Relaxed structures: amorphous Si77Y23 oxynitride with 17% N

A learned potential made each cell by melting and quenching, and DFT then relaxed it at 0 K.

A cell of the glass, with its volume free (N11O53Si28Y9), relaxed in r2SCAN+rVV10:
101
Lattice="10.9751 0 0 0 10.9751 0 0 0 10.9751" pbc="T T T"
N 6.656 3.421 0.104
Si 1.054 10.259 0.137
Si 10.005 1.031 0.236
O 2.662 9.969 0.293
O 10.254 4.182 0.497
Si 3.796 8.836 0.645
Si 7.259 2.031 0.826
O 2.114 3.697 0.844
N 8.922 8.007 0.796
O 0.516 8.876 0.801
N 0.618 0.782 0.909
Si 10.604 7.539 0.906
N 8.953 2.016 1.127
Y 6.41 5.411 1.241
O 4.054 5.481 1.704
Si 9.548 3.5 1.797
Si 3.255 4.076 1.883
O 4.112 2.686 2.062
O 3.55 8.627 2.246
O 6.604 1.802 2.322
O 8.375 4.485 2.296
Si 8.03 8.253 2.279
O 7.037 9.532 2.378
O 0.057 7.036 2.477
O 7.304 6.878 2.745
Si 5.449 2.685 2.998
O 10.569 3.228 2.998
Y 1.119 1.819 3.192
O 5.901 4.249 3.173
Y 2.832 6.649 3.238
O 9.206 8.724 3.334
O 2.592 4.353 3.369
Si 3.579 9.808 3.491
N 4.879 10.739 3.521
O 2.095 10.51 3.611
Si 10.354 7.743 3.83
Si 6.366 10.08 3.797
Y 7.631 5.098 4.233
N 10.75 0.501 4.363
O 5.008 2.294 4.52
O 3.438 8.582 4.608
O 9.547 6.554 4.677
O 6.165 8.643 4.74
O 4.576 6.385 4.812
Si 0.852 10.288 4.752
O 7.379 10.836 4.845
N 0.504 8.528 4.876
O 7.525 3.031 5.138
O 1.817 6.086 5.199
Si 4.805 7.921 5.266
O 2.066 2.378 5.382
Y 3.349 4.29 5.419
Y 9.032 1.27 5.536
Si 6.04 2.754 5.729
Si 1.17 7.298 6.057
O 5.263 4.026 6.312
Si 9.255 6.788 6.325
O 1.53 10.781 6.251
Si 2.061 1.338 6.622
O 8.411 5.422 6.623
O 8.384 8.055 6.63
O 6.166 1.511 6.799
O 4.781 8.469 6.801
O 10.763 6.837 6.89
Y 7.225 9.8 6.91
O 9.16 10.75 7.109
O 3.57 1.259 7.202
N 1.985 8.048 7.232
N 9.419 3.062 7.434
O 1.064 1.949 7.814
Si 3.488 8.214 7.849
Y 0.006 9.492 7.866
Si 5.012 1.368 7.977
Si 8.522 4.401 7.954
Si 10.68 2.708 8.417
O 7.012 4.234 8.484
O 4.166 6.929 8.586
O 3.284 9.485 8.799
N 5.466 10.917 8.754
O 5.009 2.692 8.872
O 0.509 4.023 9.207
O 9.268 5.267 9.161
O 9.845 8.455 9.292
O 0.828 10.476 9.542
Si 5.92 3.788 9.622
O 7.451 9.382 9.66
O 10.374 1.826 9.772
Si 3.959 10.562 9.766
O 3.349 1.038 9.936
O 4.783 4.931 10.021
Si 4.662 6.574 10.078
Si 10.53 5.04 10.156
Si 6.331 10.445 10.167
Y 1.738 2.24 10.36
Si 8.894 9.073 10.387
O 0.122 6.435 10.782
O 6.05 6.988 10.757
O 6.97 0.718 10.907
O 9.362 10.553 10.912
O 3.499 7.388 10.97
N 5.002 9.779 10.951

A cell of the glass, with its volume free (N10O51Si27Y8), relaxed in r2SCAN+rVV10:
96
Lattice="10.8619 0 0 0 10.8619 0 0 0 10.8619" pbc="T T T"
Si 9.858 5.77 0.092
O 2.727 6.356 0.228
N 6.53 7.079 0.182
Si 1.729 1.368 0.325
O 0.81 2.702 0.328
O 8.548 4.813 0.291
O 6.664 0.553 0.391
O 9.256 7.245 0.533
O 9.199 0.899 0.57
Si 8.057 10.639 0.587
O 1.53 8.636 0.737
O 3.205 1.728 0.922
O 0.126 5.162 1.112
Si 3.498 3.339 1.288
O 1.009 0.278 1.35
Si 0.617 3.699 1.61
N 5.017 3.771 1.856
Y 6.848 5.667 1.919
Si 1.394 9.637 1.953
O 8.422 9.843 1.977
O 7.503 3.068 2.101
O 10.241 2.91 2.391
N 2.147 3.706 2.417
Si 5.946 2.722 2.713
O 2.792 9.866 2.698
O 5.459 1.164 2.822
Y 10.062 0.429 2.96
O 0.226 9.218 2.957
O 7.781 7.363 3.11
Si 8.801 3.135 3.211
Si 7.824 8.952 3.213
O 6.297 9.505 3.321
O 4.017 7.86 3.716
Si 5.606 10.829 3.895
O 8.681 1.745 4.002
N 8.783 4.602 3.96
Si 2.278 4.148 4.106
O 5.7 5.951 4.085
Si 3.267 9.223 4.093
O 6.248 3.139 4.284
O 3.075 5.528 4.255
O 8.777 9.501 4.414
O 0.722 4.408 4.557
O 0.442 0.437 4.743
Si 4.278 6.547 4.659
O 4.276 10.367 4.684
O 6.622 0.553 5.03
Si 10.109 4.911 5.013
O 3.019 3.053 5.109
Y 7.555 6.246 5.185
O 9.892 6.514 5.189
Y 10.809 8.449 5.156
O 2.14 8.909 5.205
Si 6.601 2.163 5.506
Si 0.255 0.431 6.323
N 4.202 7.014 6.313
Y 8.04 10.327 6.445
O 9.734 4.236 6.466
O 7.612 8.211 6.53
N 5.292 2.157 6.608
Si 3.803 2.976 6.567
N 7.787 2.241 6.733
O 10.151 10.011 6.684
O 10.491 1.779 6.92
O 4.109 4.463 7.061
O 0.854 7.266 7.114
O 1.608 0.008 7.161
N 6.569 5.893 7.25
Si 9.328 2.874 7.27
Y 2.861 8.564 7.272
Si 4.874 5.849 7.406
O 2.863 2.247 7.692
Si 7.115 7.363 7.831
Si 6.452 1.872 7.874
O 6.708 0.239 8.078
Si 2.566 0.765 8.241
O 3.791 10.577 8.31
Si 0.928 6.581 8.573
O 1.951 5.308 8.728
O 5.935 8.248 8.663
O 9.211 3.011 8.846
O 8.307 7.338 8.933
N 4.472 6.097 9.115
O 1.82 7.877 9.229
O 6.289 2.546 9.292
O 10.556 6.092 9.509
O 1.837 0.784 9.695
Y 5.459 10.354 9.751
Si 3.128 5.332 9.859
Si 5.232 7.387 9.983
O 7.942 9.402 10.378
Si 7.995 7.748 10.482
N 4.155 8.589 10.519
Y 8.055 2.695 10.574
O 3.301 3.943 10.632
Si 2.636 7.934 10.686

A cell of the glass, with its volume free (N11O53Si28Y9), relaxed in r2SCAN+rVV10:
101
Lattice="10.8751 0 0 0 10.8751 0 0 0 10.8751" pbc="T T T"
Si 10.805 2.753 0.082
O 2.618 0.146 0.249
O 9.536 1.769 0.297
Si 6.555 10.083 0.34
Si 4.095 5.314 0.42
O 10.486 6.623 0.538
Y 3.937 1.847 0.554
O 3.009 4.05 0.907
O 5.478 4.706 1.022
N 3.97 6.871 1.001
Y 1.753 7.533 0.992
O 7.534 0.311 1.072
Si 8.276 1.801 1.347
N 7.521 3.273 1.272
O 6.516 8.751 1.347
Y 0.844 10.823 1.614
Y 8.916 7.715 1.668
N 0.584 2.855 1.758
Si 5.075 7.888 1.812
O 4.316 9.349 1.865
Si 6.107 3.627 2.136
O 5.132 2.355 2.197
Si 1.96 3.897 2.175
O 1.458 5.455 2.319
O 9.566 9.822 2.36
N 1.778 9.029 2.704
O 2.896 0.543 2.843
N 9.142 1.716 2.889
Si 3.245 9.815 2.988
Si 10.343 2.905 3.246
O 5.537 7.132 3.163
O 10.708 7.191 3.235
Si 9.522 0.145 3.473
O 6.091 4.515 3.515
O 10.175 4.514 3.486
O 8.17 7.04 3.49
O 2.438 3.303 3.551
Si 0.397 5.742 3.567
O 0.238 0.183 3.851
Si 5.575 5.888 4.235
O 4.009 9.418 4.378
Y 0.589 8.818 4.602
Y 2.198 1.478 4.735
O 4.023 5.732 4.719
O 8.737 10.663 4.814
O 10.853 2.513 4.86
O 1.299 5.749 4.915
Si 7.878 7.282 5.018
O 7.179 8.733 5.29
O 6.206 0.36 5.51
N 6.651 6.227 5.565
O 1.956 10.254 5.605
Si 2.741 6.113 5.663
Si 7.458 10.233 5.704
Si 3.242 9.259 5.829
O 9.324 7.226 5.93
O 3.951 1.783 6.012
N 2.559 7.747 6.13
Si 4.925 0.59 6.495
Si 10.581 2.479 6.493
O 4.26 10.028 6.852
O 9.34 1.573 6.978
O 2.936 5.193 7.008
O 1.109 1.908 7.148
O 10.395 3.942 7.09
Si 6.363 6.408 7.274
O 7.932 10.305 7.251
Si 9.411 7.238 7.594
O 5.13 7.317 7.686
O 5.46 1.216 7.892
Y 4.318 3.665 7.858
O 6.151 4.901 7.881
N 7.742 7.264 8.042
O 10.35 8.54 7.983
Si 8.712 0.565 8.09
Y 3.238 6.999 8.52
Si 9.79 4.358 8.557
N 10.117 6.038 8.567
O 1.995 10.812 8.566
Si 1.731 1.532 8.66
O 8.377 3.726 8.805
O 3.05 2.355 9.033
O 9.9 10.827 8.963
O 7.67 1.15 9.184
Si 6.094 1.327 9.351
Si 10.289 9.328 9.443
Si 7.599 7.883 9.633
O 4.219 5.184 9.688
O 3.134 8.71 9.836
O 6.715 9.254 9.804
O 5.553 2.75 9.864
O 0.787 1.779 9.97
O 1.661 6.274 9.97
Si 2.184 9.966 9.954
N 10.681 4.173 10.071
Y 6.92 4.575 10.099
Si 0.108 5.867 10.069
O 9.03 8.573 10.188
O 5.469 0.319 10.539
N 0.67 9.385 10.556
O 7.401 6.699 10.721

A cell of the glass, with its volume free (N11O52Si29Y7), relaxed in r2SCAN+rVV10:
99
Lattice="11.0701 0 0 0 11.0701 0 0 0 11.0701" pbc="T T T"
O 10.021 0.408 0.101
O 3.559 9.49 0.095
Si 0.4 1.109 0.15
O 3.748 5.817 0.179
Si 0.087 7.789 0.162
Y 8.384 10.002 0.249
Y 8.709 2.331 0.287
Si 2.889 4.417 0.327
O 6.124 9.765 0.447
O 1.654 0.118 0.553
O 6.359 5.689 0.613
O 9.776 8.472 0.586
Si 6.35 4.169 1.146
O 0.151 2.336 1.17
O 1.023 7.106 1.291
Y 4.469 0.004 1.802
O 7.731 0.844 1.807
O 7.732 3.818 1.931
O 2.582 3.961 1.899
O 5.064 4.038 2.069
Y 0.446 3.703 2.804
O 3.922 1.794 2.88
Si 3.842 3.372 2.892
O 8.958 9.999 2.908
Y 2.072 7.739 2.975
O 4.126 8.942 2.954
O 7.951 5.962 3.112
O 0.599 9.233 3.148
Si 7.712 11.064 3.158
O 6.15 10.479 3.311
O 6.767 8.095 3.462
Si 7.953 4.389 3.563
O 9.33 3.309 3.769
O 1.467 5.662 3.759
Si 10.229 9.37 3.799
Si 5.473 9.023 3.88
Si 7.971 7.252 4.092
O 6.532 3.782 4.191
O 3.607 4.183 4.295
N 9.588 7.852 4.329
O 1.132 2.488 4.358
O 7.953 0.526 4.654
Si 2.54 5.261 4.93
O 10.431 10.322 5.134
O 8.512 4.945 5.194
O 3.305 6.714 5.2
Si 9.156 3.501 5.489
N 5.22 8.819 5.504
Si 6.379 3.418 5.774
Si 1.083 2.807 5.929
O 7.826 7.283 5.856
O 5.228 2.296 6.042
Si 9.506 7.467 6.002
Si 7.873 0.967 6.197
N 7.865 2.645 6.181
N 1.662 4.516 6.188
Si 4.002 7.852 6.232
N 10.547 3.432 6.347
O 10.457 6.298 6.57
O 6.129 4.694 6.716
Si 10.208 10.257 6.735
Si 0.146 4.917 6.885
O 3.996 0.176 6.989
O 9.663 8.72 7.014
N 9.054 0.303 7.22
N 1.686 1.894 7.192
N 2.927 8.661 7.163
N 6.637 0.341 7.254
Si 5.161 1.23 7.279
O 5.127 7.019 7.261
Y 6.6 8.726 7.318
O 3.674 4.911 7.737
Si 5.141 5.442 7.742
O 0.388 10.569 7.663
Si 3.495 9.993 7.926
Si 1.273 0.701 8.299
Si 7.88 0.115 8.506
O 0.351 4.748 8.498
Y 2.385 3.547 8.604
O 5.045 2.103 8.654
O 4.935 9.697 8.866
O 7.814 9.641 9.032
N 2.49 10.806 9.058
O 5.727 5.392 9.25
O 0.71 1.567 9.634
O 7.882 1.058 9.782
Si 10.987 5.02 10.086
O 10.773 6.6 10.164
Si 4.957 2.311 10.3
O 5.313 7.671 10.259
O 1.037 8.887 10.437
N 3.609 3.267 10.475
Si 5.05 9.242 10.46
Si 2.134 10.046 10.527
O 9.807 4.089 10.59
Si 5.233 6.128 10.611
O 1.401 4.606 10.719
O 4.846 0.923 11.042
O 6.338 3.091 10.968

A cell of the glass, with its volume free (N11O53Si28Y9), relaxed in r2SCAN+rVV10:
101
Lattice="11.0543 0 0 0 11.0543 0 0 0 11.0543" pbc="T T T"
O 8.332 2.052 0.209
Si 1.775 6.321 0.316
O 9.992 0.236 0.44
O 8.393 4.606 0.444
Si 7.442 3.347 0.707
N 6.282 9.313 0.793
O 4.234 0.058 0.937
N 0.553 7.293 1.102
Si 9.331 1.399 1.309
Si 9.923 7.242 1.288
O 5.323 6.884 1.395
Y 0.499 10.014 1.364
Si 3.142 3.155 1.496
N 4.339 4.378 1.47
O 9.651 8.808 1.659
N 2.649 6.293 1.817
O 10.198 2.644 1.889
O 1.627 3.433 2.004
Si 5.885 8.313 2.086
Si 4.259 5.889 2.234
O 7.128 3.031 2.291
Si 4.339 0.64 2.436
Si 1.493 7.275 2.534
O 2.173 8.829 2.495
O 8.462 0.802 2.607
O 3.658 2.07 2.563
O 9.563 6.287 2.582
O 0.783 0.861 2.71
Si 0.547 2.456 2.681
O 5.909 0.683 2.772
O 7.1 8.036 3.068
Si 7.117 1.671 3.218
O 4.68 8.712 3.154
Y 8.61 9.366 3.453
Si 3.29 9.303 3.612
O 3.497 10.898 3.597
O 4.427 5.955 3.807
N 0.601 7.135 3.996
O 0.095 9.719 3.969
Si 10.06 6.349 4.157
O 0.356 2.785 4.304
N 7.052 1.717 4.889
O 9.038 7.499 4.859
Si 0.848 8.592 4.874
Y 11.041 0.618 5.032
O 2.5 8.853 4.971
O 9.005 10.733 5.096
O 1.845 4.739 5.25
N 10.073 5.019 5.167
Si 0.408 4.111 5.359
Y 3.819 5.307 5.747
Si 8.19 0.876 5.798
O 4.566 3.413 5.857
O 9.343 1.902 6.252
Si 8.095 7.275 6.256
O 7.027 8.564 6.263
O 0.248 8.726 6.348
O 7.521 5.8 6.395
Y 5.409 1.785 6.535
O 1.073 1.036 6.775
O 7.349 0.095 7.023
O 0.168 3.573 6.984
Y 8.674 4.044 7.045
O 9.208 7.534 7.426
Si 6.629 9.689 7.403
O 5.008 10.244 7.383
Si 10.404 8.583 7.71
Si 0.528 2.1 7.829
O 2.753 5.656 7.807
O 7.12 2.518 8.159
O 2.595 9.161 8.226
O 9.955 9.975 8.298
O 4.774 7.322 8.367
Si 3.839 10.129 8.585
O 4.644 2.482 8.663
O 1.833 2.744 8.681
Y 0.741 5.216 8.679
O 0.386 7.75 8.712
O 10.36 1.819 8.81
O 7.159 9.243 8.829
O 3.163 0.514 8.948
O 9.572 4.921 8.99
Si 3.629 6.392 8.956
Y 8.819 0.361 9.381
Si 3.174 2.085 9.357
Si 6.141 2.16 9.445
Si 1.684 8.535 9.446
O 7.234 5.984 9.54
O 4.369 5.282 9.909
O 4.563 9.604 9.933
N 6.312 0.614 10.045
Y 6.143 7.714 10.047
N 2.532 7.176 10.064
Si 8.613 5.555 10.173
O 1.264 9.64 10.497
N 6.157 3.356 10.674
O 1.18 4.991 10.704
N 3.398 2.778 10.884
Si 4.64 4.048 10.891
O 9.277 6.865 10.918
Si 5.479 10.539 11.009

A cell of the glass, with its volume free (N10O51Si27Y8), relaxed in r2SCAN+rVV10:
96
Lattice="10.7391 0 0 0 10.7391 0 0 0 10.7391" pbc="T T T"
O 1.25 5.084 0.205
Y 8.837 7.638 0.154
O 3.505 6.412 0.331
Y 5.097 8.992 0.395
O 9.931 9.569 0.395
Si 1.789 3.538 0.623
O 9.299 3.859 0.849
Si 4.333 5.11 0.994
O 2.674 9.57 1.002
O 5.748 0.19 1.128
Si 10.07 2.382 1.08
Y 8.053 0.053 1.245
O 3.271 3.887 1.2
O 5.756 2.785 1.461
O 10.201 6.801 1.495
N 0.853 2.62 1.646
O 7.855 8.833 2.114
Si 5.443 1.357 2.189
O 9.269 1.565 2.226
O 5.31 5.384 2.205
O 4.43 8.363 2.315
Y 7.321 4.595 2.482
O 1.755 7.652 2.52
Si 2.917 8.776 2.505
Si 0.246 7.16 2.823
O 4.027 1.444 2.91
O 8.021 6.436 3.087
O 6.758 1.19 3.159
Si 8.358 7.957 3.407
O 10.022 8.333 3.541
O 2.677 9.632 3.862
O 8.876 3.724 3.955
O 0.349 6.004 3.967
Y 10.594 2.064 4.06
Si 3.557 2.18 4.304
N 2.106 2.979 4.321
Si 7.168 0.435 4.547
O 8.776 0.337 4.637
O 6.242 9.847 4.665
O 4.813 3.118 4.774
O 8.049 8.352 4.955
O 0.814 0.137 5.172
Si 2.386 10.442 5.233
O 6.834 4.658 5.298
O 3.458 0.918 5.357
Si 8.471 4.273 5.42
Si 0.205 6.135 5.585
Y 9.906 9.403 5.736
O 6.567 1.257 5.776
Si 1.727 3.507 5.842
Si 5.45 3.992 5.969
O 9.497 5.413 5.994
O 6.118 7.311 5.965
Si 6.584 8.869 5.951
O 0.183 3.068 6.124
O 0.233 7.616 6.173
N 1.582 5.267 6.271
O 8.417 3.006 6.417
N 4.419 5.164 6.604
O 2.647 9.7 6.682
Si 7.198 2.114 6.948
Si 5.291 6.555 7.097
O 5.336 9.442 7.052
O 7.797 9.386 7.056
O 2.461 2.965 7.223
Si 2.935 5.871 7.182
O 5.953 3.119 7.285
N 3.788 7.345 7.455
Si 3.857 9.04 7.605
N 7.833 1.161 8.186
Y 0.553 4.092 8.259
O 6.351 6.158 8.286
Si 8.014 10.223 8.44
O 9.7 10.072 8.522
Y 2.989 1.44 8.701
O 2.298 5.605 8.723
N 9.22 3.616 8.926
N 3.627 9.596 9.222
Si 8.514 2.188 9.377
O 9.95 6.029 9.61
O 1.237 10.549 9.72
O 4.632 1.962 9.831
O 1.751 2.85 9.835
Si 6.311 5.879 9.886
O 7.469 9.708 9.872
O 1.57 7.815 10.047
Si 10.355 10.572 9.96
Si 9.156 4.737 10.156
Si 2.1 6.277 10.238
Si 2.259 9.305 10.173
O 7.213 2.499 10.313
N 5.282 4.609 10.335
N 9.645 1.344 10.39
Si 5.661 2.946 10.528
O 7.731 5.418 10.622
O 6.282 7.321 10.58
